Relaxed structures from a DFT study of S on Se's site in free-standing monolayer 1T-ZrSe2

They can include metastable forms and reference structures, such as a clean host or a free molecule. Learned potentials proposed many of the starting structures, and made any amorphous part.

A slab (SSe71Zr36, charge +2), relaxed in r2SCAN+rVV10:
108
Lattice="22.7573 0 0 -11.3786 19.7084 0 0 0 19" pbc="T T F"
Se -1.913 14.22 7.749
Se 1.416 1.604 7.843
Se 0.203 3.704 7.845
Se -3.817 10.906 7.788
Se 0.025 10.899 7.812
Se -5.734 14.227 7.787
Se 1.922 14.222 7.786
Se 0.006 17.54 7.787
Se 3.805 17.522 7.848
Se -3.82 17.559 7.813
Se 13.268 1.112 7.866
Se 17.06 1.076 7.92
Se 9.461 1.151 7.876
Se 11.357 4.385 7.936
Se 15.181 4.368 7.898
Se 13.269 7.645 7.913
Se 17.095 7.613 7.892
Se 3.835 10.896 7.873
Se 7.584 10.92 7.932
Se 11.364 10.945 7.911
Se 15.154 10.934 7.865
Se 5.704 14.213 7.863
Se 9.481 14.241 7.894
Se 13.249 14.276 7.889
Se 7.569 17.515 7.917
Se 20.741 1.022 8.007
Se 5.577 1.121 8.044
Se 19.052 4.316 7.961
Se 7.536 4.378 8.026
Se 1.868 7.547 8.042
Se -1.789 7.554 7.957
Se 5.667 7.614 8.025
Se 9.453 7.642 7.973
Se 11.372 17.619 7.958
Se -7.621 17.66 7.956
Se 3.733 4.34 8.198
Zr -1.948 9.894 9.336
Zr -3.798 13.131 9.327
Zr 0 13.14 9.301
Zr -5.676 16.352 9.336
Zr -1.892 16.416 9.302
Zr 7.673 0.013 9.409
Zr 17.045 9.833 9.426
Zr 1.955 9.917 9.408
Zr 15.146 13.123 9.425
Zr 3.804 13.159 9.399
Zr 1.877 16.408 9.355
Zr 5.664 16.409 9.439
Zr 0.026 19.701 9.401
Zr 3.771 19.687 9.441
Zr 9.489 3.299 9.54
Zr 13.257 3.281 9.471
Zr 17.02 3.263 9.459
Zr 18.964 6.539 9.487
Zr 11.391 6.572 9.508
Zr 15.177 6.56 9.47
Zr 5.709 9.847 9.537
Zr 13.269 9.846 9.454
Zr 9.494 9.857 9.506
Zr 7.578 13.119 9.466
Zr 11.377 13.141 9.466
Zr 9.444 16.387 9.454
Zr 13.251 16.432 9.484
Zr 20.789 3.171 9.633
Zr 5.717 3.304 9.648
Zr 3.828 6.578 9.647
Zr 7.608 6.578 9.594
Zr 7.515 19.664 9.558
Zr 11.248 19.699 9.63
Zr 0.009 6.806 9.746
Zr -7.372 19.589 9.748
Zr 1.918 3.293 9.953
Se -5.664 12.055 10.939
Se -1.903 12.055 10.899
Se 1.853 12.066 10.947
Se -3.782 15.31 10.9
Se -0.031 15.306 10.893
Se -1.895 18.558 10.949
Se 11.402 2.141 11.031
Se 15.164 2.166 11.028
Se -1.86 5.419 11.048
Se 13.297 5.46 11.045
Se 17.079 5.457 11.038
Se -3.771 8.779 10.973
Se 15.191 8.761 11.014
Se 5.664 12.082 11.028
Se 9.485 12.064 11.042
Se 13.289 12.054 11.013
Se -7.555 15.33 10.971
Se 3.735 15.302 10.971
Se 7.566 15.327 11.024
Se 11.373 15.34 11.033
Se 1.848 18.568 10.973
Se -9.509 18.665 11.046
S -0.075 2.14 11.054
Se 7.642 2.122 11.099
Se 18.893 2.139 11.12
Se 9.516 5.465 11.112
Se 3.767 8.836 11.098
Se 7.598 8.788 11.11
Se 11.403 8.77 11.057
Se -0.029 8.918 11.1
Se -5.562 18.501 11.101
Se 5.583 18.547 11.057
Se 9.407 18.569 11.117
Se 5.716 5.486 11.208
Se 3.829 2.1 11.251
Se 1.841 5.543 11.251

A slab (SSe71Zr36, charge +2), relaxed in r2SCAN+rVV10:
108
Lattice="22.7573 0 0 -11.3786 19.7084 0 0 0 19" pbc="T T F"
Se 1.911 0.983 7.713
Se -0.122 4.386 7.747
Se 3.898 4.384 7.734
Se 1.891 7.704 7.808
Se 5.655 1.097 7.936
Se 7.765 4.449 7.9
Se 18.781 4.453 7.916
Se -1.992 7.691 7.926
Se 5.775 7.689 7.919
Se -0.023 10.979 7.92
Se 3.814 10.98 7.918
Se -7.575 17.4 7.881
Se 11.381 17.433 7.899
Se 9.507 1.128 8.042
Se 20.914 1.114 7.983
Se -3.846 10.948 8.005
Se 7.637 10.951 8.003
Se 13.275 14.101 7.969
Se -5.699 14.206 8.001
Se -1.913 14.244 7.988
Se 9.496 14.219 8.003
Se 1.898 14.263 7.976
Se 5.71 14.252 7.99
Se -3.798 17.51 7.981
Se 0.002 17.536 8.015
Se 3.8 17.539 8.019
Se 7.6 17.529 7.996
Se 13.277 1.128 8.091
Se 17.053 1.129 8.057
Se 11.4 4.389 8.128
Se 15.144 4.39 8.131
Se 9.53 7.648 8.081
Se 13.272 7.634 8.144
Se 17.014 7.648 8.086
Se 11.389 10.889 8.064
Se 15.158 10.887 8.065
Zr 1.884 3.325 9.01
Zr 5.904 3.415 9.224
Zr 20.627 3.43 9.26
Zr -7.613 19.569 9.341
Zr 0 6.609 9.363
Zr 3.786 6.604 9.358
Zr 1.897 9.88 9.435
Zr -11.309 19.6 9.387
Zr 18.991 -0.001 9.548
Zr -1.883 9.871 9.492
Zr 5.676 9.873 9.489
Zr 0.002 13.152 9.527
Zr 3.796 13.155 9.525
Zr 13.276 16.334 9.451
Zr -3.801 19.696 9.514
Zr -3.831 6.662 9.624
Zr 7.611 6.655 9.61
Zr 9.494 9.876 9.636
Zr 17.05 9.878 9.639
Zr -3.779 13.123 9.566
Zr 7.577 13.13 9.564
Zr 11.379 13.113 9.593
Zr 15.17 13.11 9.595
Zr -5.672 16.366 9.559
Zr -1.897 16.423 9.561
Zr 1.901 16.417 9.578
Zr 5.701 16.43 9.567
Zr 9.476 16.382 9.564
Zr 0.003 19.68 9.6
Zr 3.799 19.681 9.606
Zr 9.547 3.264 9.683
Zr 13.269 3.28 9.705
Zr 16.988 3.265 9.691
Zr 11.38 6.574 9.732
Zr 15.16 6.576 9.736
Zr 13.272 9.836 9.685
Se 1.891 5.389 10.795
S 0.795 1.999 10.954
Se 7.43 2.234 11.039
Se -1.818 5.393 10.973
Se 5.603 5.376 10.954
Se 0.028 8.712 10.998
Se 3.765 8.707 10.993
Se -9.469 18.49 10.981
Se -5.779 18.665 11.038
Se 3.061 2.003 11.111
Se 19.099 2.245 11.065
Se -1.874 12.029 11.1
Se 1.899 12.007 11.059
Se 5.671 12.028 11.097
Se -7.594 15.323 11.102
Se -3.801 15.335 11.132
Se -0.006 15.317 11.121
Se 3.804 15.317 11.121
Se 7.602 15.337 11.133
Se 11.395 15.324 11.104
Se -1.952 18.619 11.128
Se 5.743 18.62 11.141
Se 9.587 18.667 11.056
Se 11.351 2.151 11.239
Se 15.187 2.152 11.245
Se 9.421 5.471 11.211
Se 17.116 5.476 11.219
Se -3.731 8.775 11.16
Se 7.519 8.767 11.153
Se -5.668 12.053 11.172
Se 9.46 12.053 11.169
Se 13.274 12.064 11.188
Se 1.896 18.595 11.166
Se 13.269 5.457 11.287
Se 11.354 8.779 11.25
Se 15.188 8.781 11.253

A slab (SSe71Zr36, charge +2), relaxed in r2SCAN+rVV10:
108
Lattice="22.7573 0 0 -11.3786 19.7084 0 0 0 19" pbc="T T F"
Se 20.843 0.918 7.8
Se 17.017 1.091 7.849
Se 18.94 4.395 7.756
Se 0.144 4.489 7.799
Se 13.237 1.11 7.934
Se 15.178 4.381 7.934
Se 3.961 4.475 7.927
Se -1.918 7.713 7.851
Se 1.983 7.724 7.899
Se 17.07 7.658 7.934
Se -3.824 10.975 7.934
Se -0.008 10.983 7.892
Se 3.833 10.961 7.93
Se 1.878 14.245 7.905
Se 5.699 14.193 7.929
Se -1.935 14.26 7.936
Se 11.382 17.326 7.926
Se 7.58 17.415 7.897
Se -0.041 17.539 7.936
Se 3.76 17.51 7.89
Se 9.428 1.12 7.999
Se 7.603 4.391 8.047
Se 11.38 4.388 7.998
Se 5.773 7.695 7.971
Se 9.51 7.66 8.028
Se 13.284 7.658 7.998
Se 7.626 10.925 7.979
Se 11.396 10.925 8.027
Se 15.165 10.943 7.997
Se 9.498 14.145 7.969
Se 13.274 14.212 8.045
Se -5.737 14.267 7.998
Se -3.856 17.556 7.999
Se 5.555 1.097 8.123
Se -7.653 17.632 8.122
Se 1.628 1.25 8.398
Zr 20.841 3.301 9.111
Zr -0.016 6.659 9.346
Zr 7.504 19.681 9.344
Zr 1.884 9.914 9.449
Zr 5.633 16.407 9.446
Zr 11.376 0.002 9.516
Zr 13.283 3.282 9.529
Zr 17.067 3.266 9.453
Zr 2.122 3.703 9.492
Zr -3.776 6.58 9.454
Zr 15.198 6.555 9.529
Zr 3.899 6.751 9.527
Zr -5.684 9.849 9.528
Zr -1.897 9.889 9.459
Zr 5.72 9.906 9.543
Zr -3.796 13.141 9.517
Zr 7.557 13.087 9.541
Zr -0.016 13.167 9.476
Zr 3.766 13.156 9.472
Zr 9.378 16.242 9.523
Zr -1.916 16.435 9.512
Zr 1.865 16.425 9.475
Zr 11.133 19.302 9.496
Zr 3.764 19.692 9.457
Zr 7.598 0.015 9.57
Zr 9.513 3.3 9.592
Zr 7.643 6.585 9.618
Zr 11.414 6.566 9.588
Zr 9.512 9.836 9.606
Zr 13.295 9.825 9.586
Zr 11.394 13.081 9.616
Zr 15.174 13.105 9.59
Zr -5.696 16.405 9.569
Zr 5.763 3.311 9.669
Zr 13.289 16.344 9.668
Zr -7.541 19.68 9.849
S 0.331 1.998 10.235
Se 19.133 2.196 10.867
Se -1.818 5.328 10.869
Se 15.241 2.17 11.038
Se 17.147 5.429 11.028
Se -3.742 8.71 11.039
Se -0.003 8.77 10.999
Se 1.876 12.066 11.043
Se 3.765 15.337 11.041
Se 5.68 18.612 10.996
Se 11.42 2.175 11.111
Se 13.328 5.449 11.114
Se 1.875 5.648 11.094
Se 5.688 5.554 11.148
Se 15.22 8.726 11.113
Se 3.773 8.836 11.098
Se 7.58 8.79 11.147
Se -5.656 12.016 11.111
Se -1.893 12.047 11.055
Se 9.453 12.034 11.146
Se 5.651 12.067 11.103
Se -3.796 15.335 11.103
Se -0.012 15.337 11.059
Se 7.51 15.308 11.095
Se 11.309 15.288 11.146
Se 9.322 18.543 11.093
Se -1.903 18.614 11.102
Se 1.897 18.611 11.054
Se 7.619 2.19 11.177
Se 3.754 2.341 11.162
Se 9.517 5.474 11.168
Se 11.407 8.743 11.162
Se 13.293 12.014 11.166
Se -7.568 15.298 11.176
Se -9.631 18.567 11.164
Se -5.662 18.597 11.244

A slab (SSe71Zr36), relaxed in r2SCAN+rVV10:
108
Lattice="22.7573 0 0 -11.3786 19.7084 0 0 0 19" pbc="T T F"
Se 1.91 1.087 7.915
Se 5.694 1.095 7.946
Se 17.062 1.095 7.943
Se 20.848 1.088 7.914
Se 0.001 4.395 7.914
Se 3.789 4.377 7.936
Se 15.173 4.38 7.949
Se 18.97 4.377 7.935
Se -1.899 7.669 7.943
Se 1.899 7.669 7.944
Se 17.068 7.664 7.949
Se -7.583 17.515 7.946
Se 7.584 17.514 7.944
Se 11.379 17.524 7.937
Se 9.482 1.094 7.955
Se 13.274 1.095 7.954
Se 7.585 4.38 7.951
Se 11.379 4.38 7.954
Se 5.689 7.663 7.95
Se 9.482 7.665 7.955
Se 13.275 7.665 7.954
Se 7.585 10.949 7.955
Se 11.379 10.95 7.955
Se 15.172 10.95 7.955
Se -3.793 10.951 7.955
Se 0 10.951 7.954
Se 3.794 10.95 7.955
Se -5.689 14.233 7.956
Se -1.897 14.234 7.958
Se 1.896 14.234 7.957
Se 5.689 14.233 7.955
Se 9.483 14.234 7.951
Se 13.274 14.234 7.952
Se -3.792 17.518 7.956
Se 0 17.518 7.958
Se 3.792 17.518 7.954
Zr 0.001 0.028 9.493
Zr 3.79 0.002 9.5
Zr 7.585 0 9.519
Zr 11.379 0 9.52
Zr 15.174 0 9.517
Zr 18.968 0.003 9.497
Zr -1.88 3.275 9.493
Zr 1.875 3.277 9.491
Zr 5.681 3.283 9.508
Zr 9.479 3.285 9.517
Zr 13.275 3.284 9.517
Zr 17.072 3.286 9.505
Zr -3.789 6.565 9.506
Zr 0.002 6.568 9.497
Zr 3.792 6.565 9.507
Zr 7.584 6.568 9.517
Zr 11.38 6.57 9.518
Zr 15.174 6.569 9.516
Zr -5.689 9.854 9.517
Zr -1.896 9.853 9.517
Zr 1.896 9.853 9.517
Zr 5.689 9.855 9.518
Zr 9.482 9.854 9.52
Zr 13.275 9.856 9.519
Zr -7.587 13.142 9.52
Zr -3.793 13.139 9.522
Zr 0 13.139 9.522
Zr 3.794 13.139 9.521
Zr 7.587 13.142 9.519
Zr 11.378 13.142 9.518
Zr -9.487 16.43 9.507
Zr -5.692 16.425 9.52
Zr -1.897 16.424 9.523
Zr 1.897 16.424 9.522
Zr 5.691 16.425 9.519
Zr 9.486 16.433 9.507
S 0 2.191 10.858
Se 3.773 2.193 11.064
Se 7.579 2.193 11.078
Se 11.379 2.192 11.082
Se 15.18 2.193 11.077
Se 18.984 2.192 11.063
Se -1.889 5.457 11.062
Se 1.888 5.457 11.063
Se 5.682 5.471 11.076
Se 9.48 5.474 11.082
Se 13.277 5.474 11.081
Se 17.074 5.471 11.074
Se 0 8.75 11.075
Se -3.791 8.751 11.077
Se 3.791 8.751 11.078
Se 7.585 8.758 11.083
Se 11.379 8.759 11.083
Se 15.173 8.757 11.081
Se -5.691 12.042 11.084
Se -1.897 12.041 11.085
Se 1.897 12.041 11.084
Se 5.691 12.043 11.084
Se 9.483 12.046 11.083
Se 13.274 12.045 11.083
Se -7.593 15.334 11.08
Se -3.795 15.329 11.086
Se 0 15.329 11.086
Se 3.796 15.33 11.084
Se 7.592 15.334 11.078
Se 11.379 15.337 11.077
Se -9.495 18.63 11.064
Se -5.698 18.619 11.077
Se -1.898 18.616 11.085
Se 1.898 18.616 11.084
Se 5.698 18.619 11.075
Se 9.494 18.63 11.063

A slab (SSe71Zr36, charge +1, net moment 1 μB), relaxed in r2SCAN+rVV10:
108
Lattice="22.7573 0 0 -11.3786 19.7084 0 0 0 19" pbc="T T F"
Se 1.907 1.089 7.909
Se 5.695 1.096 7.936
Se 20.844 1.089 7.916
Se -0.002 4.396 7.915
Se 3.787 4.378 7.932
Se 7.587 4.381 7.947
Se 18.968 4.377 7.942
Se -1.901 7.669 7.947
Se 1.898 7.67 7.944
Se 5.689 7.665 7.949
Se -5.688 14.231 7.947
Se 9.48 14.234 7.947
Se 13.274 14.232 7.942
Se -7.584 17.515 7.934
Se -3.79 17.518 7.946
Se 7.581 17.515 7.947
Se 11.375 17.525 7.931
Se 9.486 1.095 7.952
Se 13.276 1.095 7.959
Se 17.062 1.096 7.951
Se 11.381 4.379 7.957
Se 15.173 4.379 7.957
Se 9.484 7.664 7.953
Se 13.276 7.662 7.956
Se 17.067 7.662 7.954
Se -3.793 10.948 7.954
Se 7.585 10.95 7.954
Se 11.379 10.947 7.951
Se 15.172 10.947 7.951
Se 0 10.95 7.956
Se 3.793 10.951 7.956
Se -1.895 14.233 7.954
Se 1.897 14.234 7.96
Se 5.687 14.235 7.957
Se 0.003 17.519 7.957
Se 3.792 17.519 7.96
Zr 0 0.026 9.492
Zr 3.789 0.002 9.49
Zr 7.584 0.001 9.512
Zr 11.379 0.001 9.523
Zr 15.174 0.001 9.526
Zr 18.968 0.003 9.504
Zr -1.878 3.274 9.499
Zr 1.875 3.275 9.492
Zr 5.681 3.284 9.502
Zr 9.479 3.285 9.518
Zr 13.275 3.284 9.525
Zr 17.073 3.286 9.515
Zr -3.79 6.564 9.513
Zr 0.001 6.566 9.499
Zr 3.79 6.564 9.506
Zr 7.583 6.568 9.515
Zr 11.379 6.569 9.522
Zr 15.173 6.569 9.523
Zr -5.689 9.854 9.52
Zr -1.896 9.852 9.521
Zr 1.896 9.853 9.521
Zr 5.688 9.854 9.52
Zr 9.481 9.854 9.518
Zr 13.275 9.856 9.518
Zr -7.587 13.141 9.512
Zr -3.793 13.138 9.518
Zr 0 13.138 9.524
Zr 3.793 13.139 9.526
Zr 7.587 13.141 9.519
Zr 11.378 13.142 9.511
Zr -9.487 16.43 9.497
Zr -5.691 16.424 9.509
Zr -1.897 16.424 9.518
Zr 1.897 16.424 9.526
Zr 5.692 16.425 9.525
Zr 9.486 16.432 9.505
S 0.002 2.189 10.86
Se 3.775 2.191 11.06
Se 7.577 2.191 11.075
Se 11.376 2.191 11.088
Se 15.179 2.193 11.088
Se 18.985 2.192 11.071
Se -1.888 5.457 11.069
Se 1.89 5.456 11.064
Se 5.683 5.47 11.075
Se 9.478 5.474 11.084
Se 13.275 5.475 11.089
Se 17.074 5.472 11.085
Se 0 8.749 11.08
Se -3.792 8.753 11.083
Se 3.792 8.75 11.08
Se 7.586 8.757 11.083
Se 11.378 8.761 11.085
Se 15.172 8.76 11.086
Se -5.692 12.046 11.082
Se -1.899 12.043 11.086
Se 1.896 12.041 11.089
Se 5.692 12.043 11.087
Se 9.485 12.047 11.082
Se 13.274 12.048 11.079
Se -7.592 15.335 11.071
Se -3.798 15.331 11.08
Se -0.003 15.33 11.088
Se 3.795 15.33 11.091
Se 7.594 15.333 11.082
Se 11.381 15.337 11.072
Se -9.492 18.627 11.058
Se -5.699 18.618 11.068
Se -1.902 18.615 11.083
Se 1.896 18.615 11.091
Se 5.698 18.618 11.084
Se 9.496 18.627 11.066

A slab (SSe71Zr36, charge +2), relaxed in HSE06:
108
Lattice="22.7534 0 0 -11.3767 19.705 0 0 0 19" pbc="T T F"
Se 1.386 1.613 7.809
Se 0.193 3.679 7.81
Se -3.816 10.914 7.807
Se 0.024 10.908 7.832
Se -5.729 14.227 7.807
Se -1.91 14.223 7.77
Se 1.923 14.226 7.805
Se 0.009 17.542 7.806
Se -3.813 17.555 7.834
Se 13.266 1.116 7.882
Se 17.053 1.079 7.93
Se 9.465 1.153 7.891
Se 11.356 4.388 7.948
Se 15.175 4.373 7.909
Se 13.267 7.649 7.925
Se 17.092 7.621 7.905
Se 3.835 10.903 7.887
Se 7.583 10.923 7.945
Se 11.363 10.948 7.923
Se 15.154 10.937 7.881
Se 5.704 14.214 7.879
Se 9.48 14.239 7.906
Se 13.251 14.275 7.903
Se 3.805 17.523 7.864
Se 7.565 17.513 7.928
Se 20.726 1.019 8.005
Se 19.042 4.325 7.964
Se 7.538 4.38 8.031
Se -1.787 7.575 7.974
Se 5.667 7.62 8.029
Se 9.453 7.646 7.983
Se 11.372 17.613 7.963
Se -7.605 17.654 7.974
Se 5.587 1.11 8.056
Se 1.86 7.566 8.054
Se 3.736 4.345 8.184
Zr -3.796 13.134 9.347
Zr 0.003 13.146 9.319
Zr -1.886 16.417 9.321
Zr 7.685 0.015 9.425
Zr 17.042 9.837 9.441
Zr -1.951 9.91 9.357
Zr 1.96 9.931 9.423
Zr 15.143 13.124 9.441
Zr 3.807 13.164 9.414
Zr -5.666 16.344 9.358
Zr 1.88 16.411 9.37
Zr 0.032 19.703 9.417
Zr 9.489 3.304 9.548
Zr 13.255 3.287 9.483
Zr 17.014 3.269 9.464
Zr 18.963 6.545 9.493
Zr 11.389 6.575 9.517
Zr 15.175 6.565 9.479
Zr 5.711 9.849 9.545
Zr 13.267 9.849 9.464
Zr 9.493 9.859 9.515
Zr 7.579 13.12 9.48
Zr 11.377 13.143 9.476
Zr 5.665 16.409 9.451
Zr 9.443 16.385 9.461
Zr 13.253 16.435 9.492
Zr 3.771 19.689 9.453
Zr 20.777 3.166 9.621
Zr 5.717 3.304 9.643
Zr 3.825 6.583 9.641
Zr 7.606 6.58 9.596
Zr 7.509 19.661 9.564
Zr 11.234 19.698 9.621
Zr 0.007 6.84 9.764
Zr -7.345 19.573 9.766
Zr 1.915 3.295 9.909
Se -1.9 12.063 10.917
Se -3.775 15.311 10.918
Se -0.025 15.31 10.908
S -0.074 2.146 11.025
Se 11.4 2.149 11.041
Se 15.165 2.173 11.035
Se -1.853 5.417 11.037
Se 17.079 5.461 11.041
Se -3.772 8.781 10.983
Se 15.187 8.763 11.023
Se -5.663 12.056 10.952
Se 1.858 12.072 10.962
Se 5.666 12.081 11.037
Se 9.485 12.065 11.05
Se 13.286 12.055 11.022
Se -7.554 15.331 10.982
Se 3.738 15.305 10.984
Se 7.569 15.329 11.032
Se 11.373 15.343 11.038
Se -1.889 18.56 10.964
Se 1.852 18.572 10.985
Se -9.508 18.674 11.036
Se 7.637 2.131 11.103
Se 18.893 2.145 11.118
Se 9.511 5.47 11.116
Se 13.295 5.466 11.053
Se 3.769 8.832 11.101
Se 7.597 8.787 11.114
Se 11.401 8.772 11.064
Se -0.026 8.939 11.122
Se -5.545 18.495 11.124
Se 5.584 18.549 11.065
Se 9.409 18.572 11.117
Se 3.815 2.106 11.23
Se 1.836 5.534 11.229
Se 5.709 5.485 11.201

A slab (SSe71Zr36), relaxed in HSE06:
108
Lattice="22.7534 0 0 -11.3767 19.705 0 0 0 19" pbc="T T F"
Se 1.908 1.088 7.913
Se 5.695 1.096 7.944
Se 20.841 1.09 7.92
Se -0.002 4.396 7.921
Se 3.788 4.377 7.939
Se 18.965 4.376 7.946
Se 9.48 14.231 7.948
Se 13.273 14.23 7.946
Se -7.58 17.512 7.939
Se 7.58 17.513 7.946
Se 11.375 17.524 7.933
Se 9.483 1.095 7.959
Se 13.272 1.096 7.963
Se 17.058 1.097 7.953
Se 7.586 4.379 7.955
Se 11.379 4.378 7.963
Se 15.17 4.38 7.962
Se -1.9 7.666 7.954
Se 1.898 7.667 7.951
Se 5.688 7.661 7.955
Se 9.482 7.662 7.96
Se 13.274 7.661 7.963
Se 17.064 7.66 7.96
Se -3.792 10.946 7.96
Se -0.001 10.948 7.961
Se 3.792 10.948 7.959
Se 7.584 10.946 7.956
Se 11.377 10.945 7.955
Se 15.17 10.944 7.957
Se -5.686 14.229 7.953
Se -1.895 14.231 7.96
Se 1.896 14.232 7.962
Se 5.686 14.232 7.957
Se -3.789 17.515 7.954
Se 0.001 17.516 7.962
Se 3.79 17.517 7.961
Zr 0.001 0.029 9.49
Zr 3.789 0.002 9.492
Zr 7.584 0 9.516
Zr 11.377 0 9.524
Zr 15.171 0 9.524
Zr 18.965 0.003 9.5
Zr -1.88 3.274 9.499
Zr 1.875 3.276 9.488
Zr 5.68 3.282 9.506
Zr 9.478 3.284 9.521
Zr 13.272 3.283 9.527
Zr 17.068 3.285 9.514
Zr -3.789 6.564 9.514
Zr 0.002 6.566 9.503
Zr 3.792 6.564 9.51
Zr 7.584 6.566 9.518
Zr 11.378 6.568 9.524
Zr 15.171 6.568 9.526
Zr -5.688 9.852 9.521
Zr -1.896 9.851 9.523
Zr 1.896 9.851 9.521
Zr 5.689 9.853 9.519
Zr 9.48 9.852 9.519
Zr 13.273 9.854 9.52
Zr -7.585 13.14 9.514
Zr -3.793 13.137 9.52
Zr 0 13.136 9.524
Zr 3.793 13.137 9.522
Zr 7.586 13.14 9.515
Zr 11.376 13.14 9.51
Zr -9.486 16.427 9.495
Zr -5.69 16.422 9.511
Zr -1.897 16.421 9.521
Zr 1.897 16.421 9.524
Zr 5.69 16.422 9.519
Zr 9.485 16.43 9.5
S 0.002 2.189 10.851
Se 3.773 2.19 11.057
Se 7.575 2.19 11.075
Se 11.375 2.19 11.085
Se 15.177 2.191 11.083
Se 18.982 2.19 11.066
Se -1.888 5.455 11.066
Se 1.889 5.453 11.062
Se 5.682 5.468 11.073
Se 9.477 5.473 11.083
Se 13.273 5.474 11.087
Se 17.071 5.47 11.081
Se 0.001 8.748 11.077
Se 3.792 8.75 11.077
Se -3.791 8.751 11.081
Se 7.584 8.757 11.08
Se 11.376 8.76 11.083
Se 15.169 8.759 11.084
Se -5.691 12.043 11.08
Se -1.898 12.041 11.083
Se 1.897 12.04 11.083
Se 5.691 12.042 11.08
Se 9.483 12.046 11.076
Se 13.271 12.047 11.076
Se -7.592 15.333 11.067
Se -3.797 15.328 11.079
Se -0.001 15.327 11.084
Se 3.796 15.327 11.083
Se 7.593 15.331 11.072
Se 11.379 15.335 11.064
Se -9.491 18.625 11.053
Se -5.698 18.614 11.067
Se -1.9 18.611 11.082
Se 1.897 18.611 11.085
Se 5.698 18.614 11.075
Se 9.494 18.624 11.058

A slab (SSe71Zr36, charge -1, net moment 1 μB), relaxed in r2SCAN+rVV10:
108
Lattice="22.7573 0 0 -11.3786 19.7084 0 0 0 19" pbc="T T F"
Se 1.91 1.088 7.913
Se 5.695 1.096 7.944
Se 17.062 1.096 7.943
Se 20.849 1.087 7.909
Se 0.002 4.396 7.906
Se 3.79 4.378 7.936
Se 7.586 4.381 7.947
Se 15.172 4.381 7.944
Se 18.97 4.378 7.933
Se -1.899 7.671 7.942
Se 1.901 7.67 7.939
Se 17.068 7.666 7.946
Se 3.795 10.951 7.949
Se -7.582 17.515 7.943
Se 7.586 17.514 7.94
Se 11.38 17.524 7.939
Se 9.481 1.096 7.957
Se 13.274 1.095 7.952
Se 11.378 4.381 7.956
Se 5.689 7.665 7.951
Se 9.484 7.666 7.953
Se 13.274 7.667 7.956
Se -3.794 10.952 7.951
Se -0.001 10.953 7.954
Se 7.586 10.951 7.957
Se 11.379 10.951 7.954
Se 15.171 10.952 7.959
Se -5.69 14.235 7.96
Se -1.897 14.235 7.957
Se 1.896 14.236 7.958
Se 5.69 14.234 7.953
Se 9.483 14.235 7.954
Se 13.276 14.235 7.952
Se -3.792 17.52 7.96
Se 0 17.52 7.955
Se 3.792 17.519 7.956
Zr 0.006 0.028 9.492
Zr 3.795 0.002 9.5
Zr 7.588 0.001 9.524
Zr 11.382 0.002 9.523
Zr 15.177 0.001 9.519
Zr 18.973 0.004 9.497
Zr -1.874 3.275 9.489
Zr 1.877 3.277 9.49
Zr 5.681 3.284 9.51
Zr 9.48 3.285 9.52
Zr 13.277 3.284 9.518
Zr 17.077 3.285 9.504
Zr -3.791 6.565 9.504
Zr -0.001 6.568 9.496
Zr 3.79 6.566 9.509
Zr 7.584 6.567 9.517
Zr 11.379 6.569 9.52
Zr 15.173 6.568 9.517
Zr -5.688 9.854 9.521
Zr -1.896 9.853 9.518
Zr 1.898 9.852 9.515
Zr 5.691 9.854 9.519
Zr 9.483 9.854 9.523
Zr 13.276 9.855 9.523
Zr -7.586 13.142 9.525
Zr -3.792 13.139 9.525
Zr 0.002 13.139 9.523
Zr 3.795 13.139 9.522
Zr 7.588 13.142 9.52
Zr 11.378 13.143 9.522
Zr -9.487 16.431 9.51
Zr -5.691 16.424 9.523
Zr -1.897 16.424 9.524
Zr 1.898 16.425 9.523
Zr 5.691 16.426 9.52
Zr 9.486 16.433 9.511
S 0.003 2.189 10.859
Se 3.773 2.193 11.07
Se 7.58 2.192 11.081
Se 11.381 2.192 11.09
Se 15.183 2.192 11.077
Se 18.987 2.192 11.067
Se -1.887 5.455 11.064
Se 1.89 5.455 11.062
Se 5.684 5.471 11.081
Se 9.483 5.473 11.084
Se 13.279 5.473 11.087
Se 17.079 5.469 11.074
Se -3.788 8.748 11.078
Se 0.002 8.748 11.08
Se 3.793 8.75 11.078
Se 7.585 8.756 11.09
Se 11.381 8.757 11.087
Se 15.175 8.755 11.09
Se -5.689 12.041 11.091
Se -1.893 12.039 11.086
Se 1.899 12.039 11.088
Se 5.693 12.041 11.085
Se 9.484 12.045 11.09
Se 13.276 12.044 11.088
Se -7.59 15.334 11.084
Se -3.793 15.329 11.094
Se 0.003 15.327 11.088
Se 3.798 15.329 11.091
Se 7.594 15.333 11.081
Se 11.38 15.337 11.086
Se -9.494 18.631 11.07
Se -5.697 18.618 11.08
Se -1.897 18.615 11.092
Se 1.901 18.615 11.086
Se 5.7 18.619 11.079
Se 9.496 18.631 11.064
